Relaxed structures from a DFT study of a vacancy of Mo beside a vacancy of Te in free-standing monolayer 2H-MoTe2

They can include metastable forms and reference structures, such as a clean host or a free molecule. Learned potentials proposed many of the starting structures, and made any amorphous part.

A slab (Mo35Te71, charge +2, net moment 2 μB), relaxed in r2SCAN+rVV10:
106
Lattice="21.2375 0 0 -10.6187 18.3922 0 0 0 20" pbc="T T F"
Te 3.619 2.051 8.004
Te 1.782 5.232 8.043
Te -6.991 14.239 8.04
Te 6.977 14.229 8.043
Te 10.649 14.229 8.004
Te -5.211 17.323 8.039
Te 7.099 2.042 8.164
Te 10.615 2.051 8.171
Te 14.12 2.053 8.219
Te 17.582 2.108 8.16
Te -1.793 5.041 8.189
Te 5.303 5.141 8.16
Te 8.84 5.117 8.178
Te 12.367 5.119 8.188
Te 15.898 5.134 8.217
Te -0.018 8.146 8.225
Te -3.543 8.154 8.194
Te 3.54 8.2 8.184
Te 7.064 8.181 8.165
Te 10.605 8.175 8.178
Te 14.148 8.171 8.171
Te -5.288 11.202 8.166
Te -1.754 11.222 8.183
Te 1.767 11.239 8.191
Te 5.285 11.223 8.184
Te 8.816 11.226 8.161
Te 12.398 11.22 8.164
Te -3.514 14.288 8.194
Te 0.021 14.296 8.182
Te 3.554 14.331 8.226
Te -1.728 17.367 8.166
Te 1.784 17.38 8.194
Te 5.354 17.421 8.189
Te 0.033 2.049 8.506
Te 8.859 17.337 8.506
Te -8.859 17.374 8.463
Mo 1.971 3.255 9.79
Mo 8.782 15.055 9.791
Mo 3.804 0.06 9.866
Mo 5.275 3.069 9.918
Mo -7.05 12.29 9.938
Mo 10.597 12.287 9.918
Mo 12.466 15.065 9.866
Mo -5.367 15.358 9.927
Mo -3.552 18.349 9.938
Mo 10.626 0.02 9.983
Mo 8.846 3.062 9.968
Mo 12.342 3.083 9.995
Mo 15.873 3.096 10.025
Mo 0.008 6.039 9.985
Mo -3.535 6.125 10.003
Mo 3.505 6.133 9.96
Mo 7.063 6.147 9.968
Mo 10.601 6.139 9.981
Mo 14.119 6.158 9.995
Mo -1.791 9.191 9.995
Mo 1.774 9.195 9.99
Mo 5.318 9.19 9.99
Mo 8.824 9.198 9.969
Mo 12.387 9.197 9.968
Mo 15.912 9.178 9.983
Mo -3.536 12.227 9.971
Mo 0.001 12.259 9.992
Mo 3.541 12.253 9.99
Mo 7.057 12.287 9.961
Mo -1.74 15.336 9.971
Mo 1.76 15.344 9.996
Mo 5.391 15.363 9.985
Mo 3.546 18.386 10.003
Mo 17.561 0.229 10.064
Mo 19.2 3.065 10.064
Te 20.017 0.702 11.106
Te -8.868 17.379 11.289
Te 3.481 2.04 11.713
Te 7.043 2.034 11.719
Te 5.291 5.096 11.738
Te 8.848 11.259 11.738
Te 12.377 11.272 11.72
Te -3.557 14.313 11.72
Te 10.59 14.355 11.713
Te 14.082 2.047 11.797
Te 10.584 2.05 11.794
Te -1.776 5.078 11.828
Te 1.765 5.054 11.784
Te 8.826 5.11 11.769
Te 12.352 5.127 11.794
Te 15.884 5.17 11.798
Te -0.006 8.134 11.76
Te -3.552 8.173 11.795
Te 3.538 8.163 11.779
Te 7.077 8.173 11.79
Te 10.604 8.19 11.769
Te 14.133 8.197 11.794
Te -5.319 11.234 11.763
Te -1.771 11.236 11.791
Te 1.769 11.237 11.793
Te 5.317 11.243 11.78
Te -7.053 14.291 11.782
Te 0.001 14.304 11.792
Te 3.569 14.326 11.76
Te 7.122 14.333 11.785
Te -5.286 17.351 11.783
Te -1.771 17.377 11.762
Te 1.763 17.377 11.796
Te 5.331 17.387 11.829
Te 17.484 2.165 11.996

A slab (Mo35Te71, charge +2, net moment 2 μB), relaxed in r2SCAN+rVV10:
106
Lattice="21.2375 0 0 -10.6187 18.3922 0 0 0 20" pbc="T T F"
Te 3.555 2.067 8.097
Te 1.808 5.21 8.063
Te -7.015 14.248 8.077
Te 7.029 14.245 8.086
Te 10.617 14.269 8.104
Te -8.746 17.298 8.114
Te -5.231 17.341 8.072
Te 7.082 2.06 8.168
Te 10.609 2.062 8.19
Te 14.128 2.061 8.22
Te 17.605 2.101 8.179
Te -1.778 5.039 8.165
Te 5.297 5.137 8.195
Te 8.834 5.124 8.207
Te 12.365 5.123 8.205
Te 15.897 5.128 8.215
Te -3.544 8.149 8.193
Te 0 8.146 8.226
Te 3.553 8.197 8.209
Te 7.073 8.181 8.203
Te 10.599 8.18 8.207
Te 14.139 8.174 8.189
Te -5.293 11.207 8.172
Te -1.749 11.223 8.183
Te 1.783 11.239 8.199
Te 5.305 11.23 8.214
Te 8.821 11.24 8.206
Te 12.381 11.226 8.173
Te -3.507 14.287 8.171
Te 0.03 14.301 8.185
Te 3.576 14.328 8.237
Te -1.735 17.375 8.171
Te 1.793 17.389 8.196
Te 5.373 17.417 8.177
Te 0.023 2.048 8.351
Te 8.909 17.372 8.421
Mo 1.791 3.264 9.838
Mo -7.068 12.266 9.948
Mo -8.779 15.229 9.871
Mo 8.732 15.191 9.871
Mo -5.325 15.336 9.921
Mo -6.974 18.369 9.861
Mo -3.544 18.383 9.943
Mo 10.629 0.02 9.985
Mo 14.189 0.005 10.002
Mo 17.621 0.166 10.043
Mo 5.287 3.071 9.951
Mo 8.832 3.067 9.988
Mo 12.355 3.083 10.006
Mo 15.884 3.096 10.026
Mo 19.311 3.051 10.03
Mo 0.013 6.019 9.974
Mo 3.497 6.135 9.996
Mo 7.06 6.145 10.004
Mo 10.602 6.141 10.006
Mo 17.712 6.102 9.996
Mo 14.129 6.152 10.005
Mo -1.785 9.184 9.989
Mo 1.784 9.197 10.003
Mo 5.323 9.193 10.018
Mo 8.829 9.203 10.007
Mo 12.381 9.206 9.99
Mo 15.919 9.177 9.985
Mo -3.53 12.242 9.967
Mo 0.012 12.257 9.99
Mo 3.55 12.253 10.007
Mo 7.058 12.303 10.006
Mo 10.613 12.274 9.961
Mo -1.748 15.331 9.967
Mo 1.776 15.351 9.994
Mo 5.418 15.379 9.992
Te 20.135 0.618 10.987
Te -8.87 17.378 11.494
Te 3.425 2.023 11.653
Te -7.061 14.306 11.748
Te -3.548 14.311 11.733
Te 10.602 14.387 11.689
Te -5.308 17.361 11.742
Te 7.04 2.032 11.754
Te 10.588 2.048 11.798
Te 14.106 2.048 11.805
Te -1.763 5.058 11.813
Te 1.742 5.077 11.819
Te 5.282 5.092 11.775
Te 8.829 5.107 11.796
Te 12.364 5.124 11.809
Te 15.902 5.157 11.804
Te -0.007 8.123 11.756
Te -3.542 8.161 11.787
Te 3.537 8.173 11.803
Te 7.079 8.173 11.821
Te 10.612 8.191 11.799
Te 14.143 8.197 11.799
Te -5.311 11.239 11.761
Te -1.769 11.235 11.78
Te 1.768 11.242 11.803
Te 5.312 11.245 11.809
Te 8.853 11.268 11.779
Te 12.389 11.269 11.761
Te 0.005 14.31 11.782
Te 3.581 14.339 11.764
Te 7.102 14.347 11.834
Te -1.776 17.376 11.759
Te 1.776 17.384 11.791
Te 5.354 17.401 11.825
Te 17.568 2.135 11.937

A slab (Mo35Te71, charge +2), relaxed in r2SCAN+rVV10:
106
Lattice="21.2375 0 0 -10.6187 18.3922 0 0 0 20" pbc="T T F"
Te 3.658 2.12 7.85
Te -7.012 14.235 7.894
Te 10.608 14.184 7.868
Te -5.205 17.354 7.889
Te 1.786 5.223 7.982
Te -5.275 11.2 8.044
Te 7.005 14.248 8.005
Te -1.713 17.369 8.043
Te 7.107 2.057 8.068
Te 10.61 2.058 8.076
Te 14.11 2.069 8.144
Te 17.55 2.131 8.089
Te 8.841 5.133 8.081
Te 12.359 5.134 8.102
Te 5.316 5.162 8.077
Te -3.531 8.143 8.118
Te -0.008 8.134 8.144
Te 3.546 8.208 8.094
Te 7.065 8.194 8.09
Te 10.601 8.184 8.082
Te 14.148 8.186 8.079
Te -1.739 11.215 8.081
Te 1.779 11.241 8.105
Te 5.289 11.23 8.092
Te 8.813 11.223 8.085
Te 12.394 11.224 8.073
Te -3.507 14.292 8.072
Te 0.043 14.3 8.079
Te 3.58 14.341 8.148
Te -8.806 17.357 8.148
Te 1.806 17.387 8.119
Te -1.787 4.986 8.198
Te 15.889 5.142 8.151
Te 5.407 17.456 8.189
Te 8.905 17.435 8.858
Te -0.005 1.977 8.958
Mo 3.8 0.123 9.695
Mo 2.072 3.227 9.705
Mo 8.872 15.04 9.72
Mo 12.416 15.059 9.701
Mo 5.279 3.079 9.823
Mo -7.023 12.293 9.814
Mo 10.599 12.296 9.831
Mo -5.381 15.377 9.766
Mo -3.535 18.339 9.811
Mo 10.616 0.02 9.884
Mo 14.173 0.017 9.942
Mo 8.854 3.084 9.872
Mo 12.325 3.094 9.909
Mo -3.537 6.123 9.942
Mo 0.036 6.052 9.932
Mo 3.517 6.151 9.877
Mo 7.076 6.154 9.883
Mo 10.59 6.156 9.893
Mo 14.106 6.181 9.911
Mo -1.777 9.192 9.909
Mo 1.782 9.193 9.906
Mo 5.306 9.207 9.907
Mo 8.837 9.197 9.886
Mo 12.381 9.195 9.875
Mo 15.918 9.198 9.885
Mo -3.531 12.224 9.853
Mo 0.004 12.266 9.891
Mo 3.554 12.258 9.908
Mo 7.048 12.273 9.884
Mo -1.727 15.347 9.853
Mo 1.774 15.342 9.909
Mo 5.396 15.358 9.937
Mo 15.862 3.097 9.958
Mo 17.463 0.401 10.115
Mo 18.996 3.07 10.124
Te -9.048 17.496 10.864
Te 19.702 0.88 11.624
Te 3.523 2.017 11.63
Te 7.053 2.022 11.605
Te 5.306 5.1 11.648
Te 12.402 11.285 11.61
Te -7.077 14.33 11.611
Te -3.578 14.334 11.575
Te 10.638 14.35 11.638
Te -5.324 17.367 11.611
Te 10.565 2.048 11.702
Te 14.033 2.063 11.726
Te 1.798 5.032 11.698
Te 8.827 5.117 11.686
Te 12.334 5.147 11.705
Te 15.856 5.208 11.72
Te -3.553 8.198 11.708
Te 0.008 8.155 11.689
Te 3.542 8.17 11.702
Te 7.078 8.183 11.699
Te 10.609 8.201 11.689
Te 14.134 8.228 11.702
Te 1.768 11.245 11.698
Te 5.315 11.246 11.71
Te -5.31 11.261 11.659
Te -1.773 11.252 11.689
Te 8.859 11.258 11.652
Te -0.008 14.311 11.69
Te 3.565 14.316 11.69
Te 7.162 14.328 11.694
Te -1.785 17.371 11.657
Te 1.746 17.38 11.705
Te -1.777 5.12 11.807
Te 5.296 17.383 11.81
Te 17.296 2.272 12.15

A slab (Mo35Te71, charge +2, net moment 2 μB), relaxed in r2SCAN+rVV10:
106
Lattice="21.2375 0 0 -10.6187 18.3922 0 0 0 20" pbc="T T F"
Te 3.566 2.07 8.094
Te 1.804 5.198 8.071
Te 7.022 14.237 8.068
Te -7.014 14.256 8.067
Te 10.612 14.281 8.093
Te -8.738 17.314 8.108
Te -5.228 17.347 8.068
Te 7.086 2.063 8.164
Te 10.611 2.065 8.18
Te 14.129 2.065 8.208
Te 17.604 2.104 8.17
Te -1.775 5.038 8.164
Te 5.297 5.139 8.193
Te 8.836 5.128 8.197
Te 12.367 5.128 8.195
Te 15.9 5.133 8.209
Te 0.001 8.141 8.226
Te -3.542 8.152 8.187
Te 3.55 8.194 8.203
Te 7.073 8.183 8.194
Te 10.6 8.186 8.197
Te 14.14 8.18 8.18
Te -5.294 11.213 8.164
Te -1.749 11.225 8.176
Te 1.781 11.238 8.191
Te 5.301 11.227 8.202
Te 8.821 11.244 8.192
Te 12.379 11.234 8.163
Te -3.506 14.292 8.164
Te 0.028 14.303 8.176
Te 3.572 14.329 8.224
Te -1.733 17.379 8.164
Te 1.793 17.392 8.187
Te 5.374 17.419 8.162
Te 0.029 2.019 8.393
Te 8.885 17.367 8.382
Mo 8.712 15.207 9.849
Mo 1.818 3.25 9.853
Mo -7.07 12.274 9.938
Mo 10.607 12.282 9.949
Mo -8.778 15.243 9.859
Mo -5.324 15.341 9.914
Mo -6.963 18.383 9.861
Mo -3.539 18.386 9.939
Mo 10.632 0.023 9.977
Mo 14.193 0.008 9.99
Mo 17.626 0.163 10.03
Mo 5.293 3.073 9.95
Mo 8.838 3.072 9.98
Mo 12.358 3.086 9.996
Mo 15.883 3.098 10.017
Mo 19.293 3.057 10.031
Mo 0.012 6.018 9.979
Mo -3.525 6.107 9.992
Mo 3.499 6.137 9.995
Mo 7.064 6.149 9.996
Mo 10.604 6.145 9.996
Mo 14.13 6.157 9.996
Mo -1.785 9.187 9.984
Mo 1.785 9.199 9.997
Mo 5.322 9.194 10.009
Mo 8.83 9.21 9.996
Mo 12.382 9.213 9.98
Mo 15.919 9.183 9.977
Mo -3.53 12.246 9.96
Mo 0.012 12.26 9.982
Mo 3.549 12.255 9.997
Mo 7.057 12.301 9.993
Mo -1.746 15.335 9.96
Mo 1.776 15.353 9.984
Mo 5.418 15.381 9.976
Te 20.137 0.644 10.987
Te -8.867 17.387 11.485
Te 3.45 2.023 11.67
Te 7.051 2.036 11.75
Te 12.384 11.278 11.749
Te -7.065 14.313 11.737
Te -3.547 14.315 11.726
Te 10.592 14.406 11.665
Te -5.302 17.362 11.739
Te 10.593 2.052 11.79
Te 14.105 2.05 11.796
Te -1.769 5.062 11.815
Te 1.748 5.078 11.821
Te 5.288 5.098 11.77
Te 8.833 5.112 11.788
Te 12.365 5.128 11.799
Te 15.9 5.161 11.796
Te -0.006 8.127 11.752
Te -3.545 8.167 11.781
Te 3.538 8.177 11.798
Te 7.082 8.179 11.811
Te 10.613 8.196 11.787
Te 14.142 8.203 11.79
Te -5.314 11.246 11.752
Te -1.769 11.239 11.774
Te 1.768 11.246 11.795
Te 5.311 11.247 11.798
Te 8.852 11.273 11.769
Te 0.006 14.314 11.773
Te 3.583 14.342 11.751
Te 7.099 14.349 11.818
Te -1.771 17.379 11.753
Te 1.78 17.387 11.78
Te 5.357 17.401 11.813
Te 17.557 2.129 11.933

A slab (Mo35Te71, charge +2, net moment 4 μB), relaxed in r2SCAN+rVV10:
106
Lattice="21.2375 0 0 -10.6187 18.3922 0 0 0 20" pbc="T T F"
Te 3.611 2.038 8.012
Te 1.767 5.22 8.04
Te 6.983 14.253 8.039
Te 10.662 14.252 8.013
Te 7.099 2.054 8.144
Te 12.393 11.222 8.143
Te -7.012 14.257 8.065
Te -8.737 17.311 8.094
Te -5.231 17.342 8.066
Te 10.616 2.057 8.172
Te 14.13 2.062 8.214
Te 17.596 2.105 8.157
Te -1.78 5.039 8.186
Te 5.293 5.129 8.169
Te 8.837 5.124 8.172
Te 12.365 5.126 8.182
Te 15.902 5.13 8.213
Te -3.542 8.154 8.186
Te -0.011 8.154 8.217
Te 3.538 8.2 8.175
Te 7.062 8.186 8.166
Te 10.602 8.182 8.171
Te 14.148 8.175 8.173
Te -5.285 11.213 8.151
Te -1.751 11.224 8.178
Te 1.772 11.241 8.184
Te 5.287 11.231 8.174
Te 8.826 11.246 8.168
Te -3.501 14.287 8.157
Te 0.026 14.302 8.178
Te 3.552 14.328 8.215
Te -1.731 17.369 8.152
Te 1.79 17.388 8.185
Te 5.369 17.419 8.186
Te 0.051 2.007 8.511
Te 8.903 17.349 8.498
Mo 3.649 0.016 9.847
Mo 1.972 3.244 9.803
Mo 8.795 15.074 9.797
Mo 12.434 15.231 9.846
Mo 5.279 3.044 9.918
Mo -7.062 12.263 9.925
Mo 10.625 12.301 9.916
Mo -5.317 15.335 9.906
Mo -3.53 18.382 9.926
Mo 10.624 0.014 9.972
Mo 14.175 0.003 9.995
Mo 8.839 3.073 9.962
Mo 12.353 3.093 9.99
Mo 15.888 3.092 10.024
Mo -3.532 6.121 9.996
Mo 0.008 6.054 9.979
Mo 3.483 6.14 9.956
Mo 7.064 6.149 9.965
Mo 10.596 6.148 9.977
Mo 14.12 6.152 9.99
Mo -1.787 9.187 9.988
Mo 1.782 9.197 9.986
Mo 5.306 9.201 9.982
Mo 8.829 9.204 9.965
Mo 12.378 9.206 9.962
Mo 15.921 9.191 9.972
Mo -3.532 12.245 9.959
Mo 0.008 12.26 9.983
Mo 3.547 12.255 9.985
Mo 7.044 12.308 9.955
Mo -1.748 15.333 9.959
Mo 1.772 15.351 9.987
Mo 5.381 15.361 9.977
Mo 17.594 0.22 10.056
Mo 19.224 3.054 10.057
Te 20.079 0.683 11.05
Te -8.899 17.403 11.44
Te 3.473 2.011 11.703
Te 7.047 2.037 11.727
Te 5.279 5.088 11.724
Te 8.854 11.281 11.723
Te 12.381 11.276 11.726
Te -7.071 14.31 11.714
Te -3.55 14.314 11.726
Te 10.614 14.386 11.697
Te -5.307 17.364 11.715
Te 10.585 2.052 11.778
Te 14.092 2.052 11.793
Te -1.769 5.078 11.819
Te 1.757 5.057 11.786
Te 8.823 5.115 11.767
Te 12.35 5.135 11.791
Te 15.89 5.168 11.794
Te -0.003 8.145 11.758
Te -3.552 8.175 11.787
Te 3.538 8.164 11.778
Te 7.073 8.181 11.779
Te 10.603 8.199 11.768
Te 14.136 8.205 11.777
Te -5.317 11.249 11.753
Te -1.773 11.241 11.777
Te 1.773 11.241 11.788
Te 5.32 11.25 11.777
Te 0.001 14.312 11.777
Te 3.566 14.326 11.758
Te 7.12 14.346 11.781
Te -1.778 17.377 11.752
Te 1.767 17.385 11.786
Te 5.342 17.389 11.817
Te 17.518 2.148 11.988

A slab (Mo35Te71, charge +2), relaxed in r2SCAN+rVV10:
106
Lattice="21.2375 0 0 -10.6187 18.3922 0 0 0 20" pbc="T T F"
Te 14.061 1.94 8.12
Te 3.478 2.101 8.122
Te 1.808 5.187 8.118
Te -1.665 5.262 8.15
Te -3.509 8.322 8.118
Te 10.624 14.258 8.147
Te 17.637 1.845 8.188
Te 10.595 2.036 8.213
Te 7.052 2.058 8.198
Te 5.344 5.113 8.209
Te 8.886 5.109 8.201
Te 12.468 5.07 8.206
Te 10.67 8.142 8.212
Te 14.225 8.114 8.207
Te 3.578 8.191 8.218
Te 7.117 8.174 8.19
Te 0.015 8.256 8.207
Te 5.331 11.239 8.201
Te 8.878 11.223 8.221
Te 12.411 11.2 8.192
Te -5.322 11.266 8.22
Te -1.768 11.316 8.192
Te 1.775 11.26 8.193
Te -7.106 14.308 8.168
Te -0.036 14.326 8.2
Te 3.517 14.276 8.205
Te 7.074 14.284 8.189
Te -3.588 14.35 8.202
Te 1.711 17.334 8.199
Te 5.237 17.284 8.178
Te -5.419 17.419 8.216
Te -1.83 17.389 8.195
Te 16.14 4.99 8.314
Te 8.947 17.349 8.32
Te -9.078 17.427 8.375
Mo 7.02 0.025 9.997
Mo 3.434 0.139 9.995
Te -0.394 2.433 9.999
Mo 15.763 2.763 10.002
Mo 12.413 3.024 10
Mo 5.273 3.067 9.997
Mo 8.826 3.071 9.999
Mo 1.958 3.27 9.995
Mo 18.221 3.796 10.001
Mo 3.557 6.122 9.998
Mo 7.117 6.144 9.999
Mo 10.684 6.089 10
Mo 14.252 6.069 10
Mo 0.158 6.206 9.998
Mo -3.342 6.434 10
Mo -5.27 9.192 9.999
Mo 1.79 9.233 9.999
Mo 5.362 9.202 10
Mo 8.885 9.168 10
Mo 12.453 9.166 10
Mo -1.789 9.285 9.999
Mo 3.544 12.243 10
Mo -3.545 12.31 9.998
Mo 0.004 12.291 9.999
Mo 7.093 12.264 10.001
Mo 10.674 12.262 10
Mo 14.119 12.283 9.998
Mo 8.901 15.182 10.002
Mo 12.358 15.24 9.997
Mo -5.393 15.348 9.997
Mo 1.74 15.308 10
Mo 5.294 15.287 10.002
Mo -1.815 15.357 9.998
Mo 7.009 18.2 10.003
Mo 3.48 18.349 10.001
Mo -0.045 18.375 9.999
Te -9.077 17.428 11.617
Te 16.14 4.991 11.688
Te 8.948 17.349 11.684
Te 17.637 1.846 11.815
Te 10.593 2.036 11.786
Te 7.05 2.057 11.797
Te 5.342 5.112 11.786
Te 8.885 5.108 11.797
Te 12.468 5.07 11.795
Te -1.663 5.263 11.849
Te 10.67 8.142 11.788
Te 14.226 8.115 11.793
Te 3.577 8.19 11.78
Te 7.117 8.173 11.809
Te 0.015 8.255 11.791
Te 5.33 11.238 11.799
Te 8.879 11.223 11.78
Te 12.412 11.201 11.807
Te -5.322 11.267 11.777
Te -1.768 11.317 11.806
Te 1.774 11.259 11.806
Te -7.106 14.31 11.827
Te -0.038 14.326 11.799
Te 3.515 14.275 11.797
Te 7.074 14.284 11.815
Te -3.589 14.351 11.794
Te 1.709 17.334 11.802
Te 5.236 17.284 11.826
Te -5.421 17.42 11.776
Te -1.832 17.389 11.801
Te 14.06 1.94 11.882
Te 3.477 2.1 11.87
Te 1.808 5.184 11.876
Te -3.508 8.323 11.882
Te 10.627 14.259 11.852

A slab (Mo35Te71), relaxed in r2SCAN+rVV10:
106
Lattice="21.2375 0 0 -10.6187 18.3922 0 0 0 20" pbc="T T F"
Te -1.722 5.168 8.137
Te 1.704 5.218 8.076
Te -8.755 17.276 8.108
Te -5.251 17.353 8.095
Te 3.305 2.098 8.237
Te 7.026 2.054 8.19
Te 10.631 2.058 8.206
Te 14.248 2.055 8.245
Te 5.263 5.122 8.175
Te 8.835 5.101 8.209
Te 12.416 5.094 8.226
Te 15.986 5.087 8.236
Te 14.17 8.149 8.204
Te -3.531 8.176 8.221
Te -0.002 8.246 8.203
Te 3.537 8.204 8.207
Te 7.07 8.169 8.203
Te 10.616 8.152 8.204
Te -5.296 11.226 8.183
Te 5.305 11.244 8.216
Te 8.832 11.219 8.225
Te 12.386 11.21 8.2
Te -1.762 11.27 8.198
Te 1.776 11.28 8.208
Te -7.064 14.284 8.153
Te -3.526 14.311 8.19
Te 0.012 14.333 8.2
Te 3.553 14.329 8.239
Te 7.046 14.275 8.234
Te 10.601 14.261 8.185
Te -1.766 17.396 8.203
Te 1.797 17.398 8.23
Te 5.367 17.374 8.219
Te 17.954 2.043 8.414
Te 8.956 17.32 8.409
Mo 5.233 3.093 9.947
Mo 1.434 3.401 9.945
Mo -7.043 18.285 9.867
Mo 7.03 -0.001 9.976
Mo 10.618 0.028 10.001
Mo 14.207 0 10.025
Te -0.001 1.265 9.996
Mo 8.824 3.05 9.989
Mo 12.414 3.05 10.013
Mo -3.48 6.132 10.025
Mo 3.479 6.133 9.976
Mo 7.038 6.123 9.988
Mo 10.619 6.118 10.001
Mo 14.2 6.124 10.014
Mo 0 6.191 10
Mo -5.311 9.2 9.996
Mo -1.769 9.238 10.002
Mo 1.77 9.238 10
Mo 5.312 9.2 10.006
Mo 8.846 9.167 10.006
Mo 12.393 9.167 9.996
Mo -7.061 12.242 9.972
Mo 7.062 12.241 10.029
Mo 10.619 12.24 10
Mo -3.543 12.268 9.986
Mo 0 12.295 10.001
Mo 3.544 12.269 10.017
Mo 8.845 15.216 10.016
Mo 12.394 15.218 9.981
Mo -1.765 15.345 9.989
Mo 1.765 15.344 10.014
Mo -5.317 15.354 9.953
Mo 5.316 15.353 10.047
Mo 16.005 3.092 10.054
Mo -1.435 3.401 10.053
Mo 7.042 18.284 10.131
Te 3.282 2.044 11.586
Te -8.961 17.323 11.586
Te 6.989 2.055 11.757
Te 10.606 2.059 11.797
Te 14.212 2.054 11.812
Te 17.935 2.097 11.762
Te 5.251 5.087 11.765
Te 8.821 5.094 11.777
Te 12.403 5.101 11.793
Te 15.975 5.121 11.827
Te 7.068 8.15 11.797
Te -3.536 8.203 11.794
Te 0.003 8.245 11.799
Te 3.532 8.176 11.781
Te 10.623 8.152 11.798
Te 14.169 8.169 11.799
Te -5.305 11.245 11.787
Te 5.297 11.227 11.819
Te 8.854 11.21 11.802
Te 12.406 11.22 11.775
Te -1.776 11.28 11.795
Te 1.762 11.27 11.804
Te -7.048 14.277 11.766
Te -3.555 14.329 11.762
Te -0.013 14.333 11.803
Te 3.526 14.311 11.813
Te 7.065 14.284 11.846
Te 10.638 14.262 11.812
Te -5.371 17.375 11.781
Te -1.799 17.399 11.774
Te 1.765 17.396 11.799
Te -1.704 5.217 11.924
Te 1.72 5.167 11.862
Te 8.758 17.278 11.885
Te 5.251 17.352 11.905

A slab (Mo35Te71), relaxed in r2SCAN+rVV10:
106
Lattice="21.2375 0 0 -10.6187 18.3922 0 0 0 20" pbc="T T F"
Te 14.085 1.943 8.128
Te 1.793 5.233 8.08
Te -3.501 8.336 8.121
Te 10.621 14.207 8.147
Te 17.681 1.841 8.201
Te 10.601 2.039 8.211
Te 3.433 2.09 8.207
Te 7.033 2.057 8.208
Te 5.313 5.118 8.204
Te 8.872 5.101 8.213
Te 12.476 5.071 8.215
Te -1.632 5.29 8.177
Te 10.668 8.133 8.21
Te 14.235 8.117 8.212
Te 3.565 8.208 8.23
Te 7.104 8.164 8.198
Te 0.022 8.301 8.199
Te 5.321 11.239 8.194
Te 8.86 11.194 8.215
Te 12.415 11.193 8.212
Te -5.314 11.273 8.208
Te -1.765 11.336 8.198
Te 1.777 11.292 8.193
Te -7.123 14.321 8.195
Te -0.031 14.342 8.195
Te 3.529 14.29 8.205
Te 7.091 14.27 8.203
Te -3.59 14.357 8.212
Te 1.728 17.344 8.208
Te 5.278 17.288 8.182
Te -5.415 17.404 8.19
Te -1.832 17.398 8.21
Te 16.161 4.993 8.314
Te 9.023 17.33 8.334
Te -9.083 17.417 8.364
Mo 3.471 0.038 10
Mo 6.992 0.015 10
Te -0.411 2.426 10.001
Mo 15.795 2.77 10
Mo 12.419 3.019 10
Mo 5.274 3.096 10
Mo 8.83 3.055 10
Mo 1.88 3.414 10
Mo 18.255 3.811 10
Mo 3.528 6.128 10
Mo 7.087 6.133 10
Mo 10.679 6.088 10
Mo 14.272 6.068 10
Mo 0.192 6.276 10
Mo -3.344 6.452 10
Mo 8.882 9.147 10
Mo 12.45 9.141 10
Mo -5.261 9.212 10
Mo 5.355 9.215 10
Mo -1.781 9.306 10
Mo 1.781 9.276 10
Mo 7.076 12.231 10
Mo 10.635 12.217 10
Mo -7.079 12.273 10
Mo -3.55 12.311 10
Mo 0.008 12.319 10
Mo 3.551 12.257 10
Mo 8.923 15.173 10.001
Mo 12.294 15.204 10
Mo 1.746 15.312 10
Mo 5.301 15.29 10
Mo -5.38 15.378 10
Mo -1.803 15.357 10
Mo 7.064 18.186 10.001
Mo -0.036 18.389 10
Mo 3.509 18.352 10
Te -9.083 17.417 11.637
Te 16.161 4.993 11.686
Te 9.024 17.33 11.668
Te 17.68 1.841 11.8
Te 10.6 2.038 11.789
Te 3.433 2.09 11.793
Te 7.033 2.057 11.791
Te 5.313 5.119 11.795
Te 8.872 5.101 11.786
Te 12.476 5.071 11.785
Te -1.632 5.29 11.824
Te 10.668 8.133 11.79
Te 14.235 8.117 11.787
Te 3.565 8.208 11.769
Te 7.104 8.164 11.802
Te 0.022 8.302 11.801
Te 5.321 11.239 11.807
Te 8.86 11.194 11.785
Te 12.415 11.193 11.787
Te -5.314 11.273 11.791
Te -1.765 11.336 11.802
Te 1.777 11.292 11.806
Te -7.122 14.32 11.805
Te -0.031 14.342 11.804
Te 3.528 14.289 11.795
Te 7.091 14.27 11.798
Te -3.59 14.356 11.787
Te 1.728 17.344 11.792
Te 5.278 17.287 11.819
Te -5.414 17.404 11.81
Te -1.832 17.398 11.789
Te 14.085 1.943 11.872
Te 1.793 5.233 11.92
Te -3.501 8.336 11.878
Te 10.621 14.206 11.853
